Relaxed surfaces of Al5Ga2Mn6Sn (P4/nmm)

Miller indices refer to the conventional cell with roughly a = 3.9 Å, c = 27.8 Å. A slab's termination, or an adsorbate's site, needn't be the most stable one. Unless it was free, the lattice is the bulk crystal's, which may come from another functional.

A (114) slab (50 Al, 20 Ga, 60 Mn and 10 Sn atoms), relaxed in r2SCAN:
140
Lattice="5.5486 0 0 0 30.0002 0 0 0 27.3374" pbc="T T F"
Al 0.003 18.281 7.167
Al 2.773 18.283 7.168
Al 0.003 25.948 7.263
Mn 1.388 16.082 7.748
Mn 4.163 16.095 7.738
Mn 1.355 23.748 7.817
Mn 4.193 23.752 7.816
Mn 1.385 1.492 7.986
Mn 4.162 1.485 7.988
Ga 0.032 13.939 8.255
Ga 2.745 13.939 8.254
Al 2.775 21.529 8.344
Al 5.548 21.526 8.333
Al 5.548 29.232 8.433
Sn 1.376 9.309 8.524
Al 2.774 29.255 8.465
Ga 2.794 6.911 8.601
Ga 5.523 6.904 8.587
Sn 4.164 11.505 8.671
Mn 1.387 19.411 9.06
Mn 4.163 19.412 9.063
Mn 1.375 27.089 9.137
Mn 4.173 27.088 9.136
Mn 1.385 4.746 9.225
Mn 4.159 4.73 9.155
Al 0.003 17.253 9.732
Al 2.774 17.252 9.732
Al 0 24.912 9.815
Al 2.773 24.911 9.768
Al 2.777 2.597 9.954
Al 5.543 2.597 9.956
Mn 1.388 15.055 10.375
Mn 4.163 15.053 10.353
Mn 1.388 22.705 10.418
Mn 4.16 22.705 10.418
Mn 1.389 0.382 10.543
Mn 4.158 0.38 10.549
Sn 4.171 8.426 10.739
Ga 2.778 12.824 10.829
Ga 5.547 12.822 10.83
Al 0.001 20.529 11.018
Al 2.774 20.531 11.017
Al 0 28.208 11.102
Al 2.773 28.206 11.1
Ga 2.775 5.931 11.225
Ga 5.546 5.932 11.224
Sn 1.393 10.321 11.403
Mn 1.389 18.372 11.696
Mn 4.161 18.374 11.696
Mn 1.39 26.038 11.747
Mn 4.158 26.037 11.747
Mn 1.386 3.737 11.905
Mn 4.16 3.778 11.931
Al 2.778 16.194 12.303
Al 5.547 16.195 12.304
Al 0 23.857 12.377
Al 2.774 23.857 12.376
Al 2.775 1.544 12.5
Al 5.546 1.541 12.497
Mn 1.388 13.972 12.862
Mn 4.163 13.961 12.864
Mn 1.387 21.672 12.991
Mn 4.162 21.672 12.99
Mn 1.385 29.343 13.081
Mn 4.162 29.342 13.08
Sn 1.383 7.476 13.277
Ga 2.798 11.739 13.466
Ga 5.528 11.737 13.465
Al 0 19.503 13.636
Al 2.775 19.502 13.64
Al 0 27.158 13.703
Al 2.773 27.158 13.699
Ga 0.021 4.923 13.875
Ga 2.751 4.922 13.873
Sn 4.166 9.185 14.063
Mn 1.386 17.319 14.259
Mn 4.164 17.318 14.258
Mn 1.386 24.989 14.349
Mn 4.162 24.989 14.348
Mn 1.386 2.699 14.475
Mn 4.161 2.688 14.477
Al 0.003 15.12 14.843
Al 2.774 15.116 14.839
Al 0.002 0.465 15.035
Al 2.771 0.467 15.036
Al 0 22.804 14.962
Al 2.774 22.804 14.963
Mn 1.389 12.883 15.408
Mn 4.163 12.924 15.434
Mn 1.391 20.624 15.593
Mn 4.159 20.622 15.593
Mn 1.387 28.286 15.644
Mn 4.16 28.289 15.643
Sn 4.155 6.339 15.936
Ga 0.003 10.728 16.115
Ga 2.774 10.729 16.114
Al 0 18.453 16.237
Al 2.775 18.455 16.239
Al 0 26.132 16.322
Al 2.774 26.13 16.322
Ga 0.002 3.838 16.509
Ga 2.77 3.837 16.51
Sn 1.378 8.233 16.601
Mn 1.39 16.28 16.79
Mn 4.16 16.279 16.796
Mn 1.389 23.955 16.921
Mn 4.161 23.956 16.921
Mn 1.386 1.608 16.986
Mn 4.16 1.606 16.964
Al 0.005 14.064 17.383
Al 2.772 14.064 17.385
Al 0 21.749 17.525
Al 2.775 21.75 17.571
Al 2.775 29.409 17.607
Al 5.546 29.408 17.607
Mn 4.164 11.915 18.113
Mn 1.39 11.93 18.184
Mn 1.375 19.573 18.203
Mn 4.174 19.572 18.203
Mn 1.386 27.249 18.276
Mn 4.162 27.25 18.279
Sn 1.385 5.155 18.668
Ga 2.754 9.75 18.738
Sn 4.173 7.351 18.815
Ga 0.026 9.757 18.752
Al 0.001 17.429 18.906
Al 2.775 17.406 18.875
Al 0.001 25.134 19.006
Al 2.774 25.132 18.995
Ga 2.804 2.721 19.086
Ga 5.517 2.722 19.084
Mn 1.387 15.176 19.351
Mn 4.163 15.169 19.353
Mn 1.356 22.909 19.523
Mn 4.194 22.913 19.522
Mn 1.386 0.565 19.601
Mn 4.161 0.578 19.591
Al 5.546 20.713 20.077
Al 2.776 28.378 20.171
Al 5.545 28.38 20.172

A (112) slab (40 Al, 16 Ga, 48 Mn and 8 Sn atoms), relaxed in r2SCAN:
112
Lattice="5.5486 0 0 0 28.4192 0 0 0 25.2533" pbc="T T F"
Al 2.777 19.93 7.006
Al 5.546 19.93 7.006
Mn 1.387 0.577 7.599
Mn 4.161 0.575 7.599
Sn 1.387 13.674 7.803
Al 2.776 23.455 7.768
Al 5.547 23.455 7.768
Mn 1.387 17.848 7.921
Mn 4.161 17.853 7.93
Ga 2.838 9.349 8.099
Ga 5.485 9.349 8.099
Mn 1.387 4.041 8.28
Mn 4.161 4.062 8.285
Al 0.001 26.883 8.434
Al 2.774 26.883 8.434
Mn 1.387 21.422 8.66
Mn 4.161 21.413 8.673
Mn 1.387 7.23 8.887
Ga 2.783 15.822 8.868
Ga 5.54 15.822 8.868
Mn 4.161 7.244 8.958
Al 2.776 2.027 9.337
Al 5.547 2.027 9.337
Mn 1.387 24.881 9.445
Mn 4.161 24.883 9.448
Sn 1.387 11.203 9.702
Al 2.775 19.357 9.694
Al 5.548 19.357 9.694
Sn 4.161 13.382 9.85
Al 0.008 5.324 10.139
Al 2.766 5.324 10.139
Mn 1.387 28.352 10.319
Mn 4.161 28.351 10.316
Al 0.001 22.844 10.456
Al 2.773 22.844 10.456
Mn 4.161 17.231 10.695
Mn 1.387 17.286 10.701
Ga 2.79 8.865 10.775
Ga 5.532 8.865 10.775
Mn 1.387 3.34 11.141
Mn 4.161 3.343 11.138
Al 0 26.3 11.238
Al 2.774 26.3 11.238
Mn 1.387 20.79 11.436
Mn 4.161 20.809 11.44
Ga 0.009 15.199 11.679
Ga 2.765 15.199 11.679
Mn 4.161 6.818 11.834
Mn 1.387 6.867 11.824
Al 2.776 1.317 12.076
Al 5.547 1.317 12.076
Mn 1.387 24.277 12.231
Mn 4.161 24.274 12.229
Al 2.782 18.754 12.405
Al 5.541 18.754 12.405
Sn 1.387 12.829 12.493
Sn 4.161 10.719 12.763
Al 0.007 4.792 12.85
Al 2.767 4.792 12.85
Mn 1.387 27.69 13.026
Mn 4.161 27.688 13.025
Al 0.001 22.229 13.179
Al 2.773 22.229 13.179
Mn 1.387 16.729 13.422
Mn 4.161 16.68 13.432
Ga 2.784 8.347 13.576
Ga 5.539 8.347 13.576
Mn 1.387 2.736 13.815
Mn 4.161 2.755 13.819
Al 0 25.665 14.018
Al 2.774 25.665 14.018
Mn 1.387 20.203 14.117
Mn 4.161 20.205 14.114
Ga 0.017 14.682 14.483
Ga 2.758 14.682 14.483
Mn 1.387 6.315 14.56
Mn 4.161 6.26 14.553
Al 2.775 0.701 14.8
Al 5.548 0.701 14.8
Mn 1.387 23.613 14.939
Mn 4.161 23.613 14.937
Al 2.782 18.222 15.117
Al 5.54 18.222 15.117
Sn 1.387 10.164 15.406
Al 0.001 4.188 15.561
Al 2.773 4.188 15.561
Sn 4.161 12.346 15.553
Mn 1.387 27.082 15.808
Mn 4.161 27.083 15.811
Al 0.002 21.519 15.919
Al 2.773 21.519 15.919
Mn 1.387 16.305 16.3
Ga 0.008 7.725 16.387
Ga 2.766 7.725 16.387
Mn 4.161 16.318 16.371
Mn 1.387 2.132 16.583
Mn 4.161 2.124 16.595
Al 2.775 25.081 16.822
Al 5.548 25.081 16.822
Mn 1.387 19.484 16.971
Mn 4.161 19.505 16.977
Ga 0.063 14.199 17.158
Ga 2.711 14.199 17.158
Mn 1.387 5.693 17.326
Mn 4.161 5.699 17.334
Al 0.002 0.091 17.488
Al 2.772 0.091 17.488
Sn 4.161 9.874 17.451
Mn 1.387 22.97 17.657
Mn 4.161 22.968 17.656
Al 0.003 3.616 18.249
Al 2.772 3.616 18.249
